Relaxed structures: R-3m SrCN2(01-12) on P42/mnm GeO2(110)

3 cells of SrCN2(01-12) on 4 of GeO2(110), with [01-1-1] along [001]; the film is strained by +5.0% and +3.9% in the plane and −2.4% along its normal. The learned potential PET-MAD placed the film on the substrate, for up to three pairs of terminations. DFT then relaxed up to 6 Å on each side of the interface, with the rest of the substrate held and the rest of the film rigid, and the same atoms of each slab alone.

The strained slab of R-3m SrCN2(01-12) alone (18 C, 36 N and 18 Sr atoms), relaxed in r2SCAN+rVV10:
72
Lattice="5.7505 0 0 0 12.4438 0 0 0 28.8" pbc="T T F"
N 5.681 0.758 6.859
N 5.681 4.906 6.859
N 5.681 9.054 6.859
C 1.152 0.758 6.979
Sr 4.088 2.832 7.037
C 1.152 4.906 6.979
Sr 4.088 6.98 7.037
C 1.152 9.053 6.979
Sr 4.088 11.128 7.037
N 2.383 0.757 7.147
N 2.383 4.905 7.147
N 2.383 9.053 7.147
N 3.861 2.83 9.584
N 3.861 6.978 9.584
N 3.861 11.126 9.584
Sr 2.154 0.761 9.825
Sr 2.154 4.909 9.825
Sr 2.154 9.057 9.825
C 5.047 2.834 9.924
C 5.047 6.982 9.924
C 5.047 11.13 9.924
N 0.486 2.84 10.247
N 0.486 6.988 10.247
N 0.486 11.136 10.247
N 2.3 0.701 12.414
N 2.3 4.849 12.414
N 2.3 8.997 12.414
C 3.437 0.829 12.877
Sr 0.561 2.903 12.878
C 3.437 4.976 12.877
Sr 0.561 7.051 12.878
C 3.437 9.124 12.877
Sr 0.561 11.199 12.878
N 4.574 0.953 13.341
N 4.574 5.101 13.341
N 4.574 9.249 13.341
N 0.833 2.775 15.457
N 0.833 6.923 15.457
N 0.833 11.071 15.457
Sr 4.844 0.829 15.921
C 1.97 2.903 15.92
Sr 4.844 4.977 15.921
C 1.97 7.05 15.92
Sr 4.844 9.125 15.921
C 1.97 11.198 15.92
N 3.107 3.027 16.384
N 3.107 7.175 16.384
N 3.107 11.323 16.384
N 4.905 0.891 18.563
N 4.905 5.039 18.563
N 4.905 9.187 18.563
C 0.338 0.896 18.903
C 0.338 5.044 18.903
C 0.338 9.192 18.903
Sr 3.229 2.968 18.992
Sr 3.229 7.116 18.992
Sr 3.229 11.264 18.992
N 1.521 0.897 19.245
N 1.521 5.045 19.245
N 1.521 9.193 19.245
N 3.056 2.968 21.665
N 3.056 7.116 21.665
N 3.056 11.264 21.665
Sr 1.349 0.889 21.798
Sr 1.349 5.037 21.798
Sr 1.349 9.185 21.798
C 4.284 2.966 21.858
C 4.284 7.114 21.858
C 4.284 11.261 21.858
N 5.501 2.961 21.996
N 5.501 7.109 21.996
N 5.501 11.257 21.996
